Relaxed crystal structures

HgNO3 (P21), relaxed in r2SCAN+rVV10:
{"group": "P2_1", "cell": {"a": 6.235, "b": 8.218, "c": 11.433, "beta": 93.64}, "sites": [["Hg", "2a", 0.1439, 0, 0.4077], ["Hg", "2a", 0.2314, 0.4955, 0.6911], ["Hg", "2a", 0.2984, 0.0412, 0.8246], ["Hg", "2a", 0.3258, 0.6533, 0.1399], ["N", "2a", 0.0104, 0.3713, 0.9449], ["N", "2a", 0.0498, 0.3795, 0.3254], ["N", "2a", 0.4108, 0.1255, 0.164], ["N", "2a", 0.4945, 0.1416, 0.5612], ["O", "2a", 0.0023, 0.7733, 0.1448], ["O", "2a", 0.033, 0.4677, 0.2314], ["O", "2a", 0.1161, 0.8514, 0.6231], ["O", "2a", 0.1385, 0.8647, 0.9886], ["O", "2a", 0.1649, 0.4629, 0.9563], ["O", "2a", 0.2277, 0.326, 0.3571], ["O", "2a", 0.232, 0.153, 0.1193], ["O", "2a", 0.3254, 0.6867, 0.4017], ["O", "2a", 0.3254, 0.1923, 0.6001], ["O", "2a", 0.4295, 0.7122, 0.8463], ["O", "2a", 0.4371, 0.9923, 0.2283], ["O", "2a", 0.4807, 0.0332, 0.479]]}
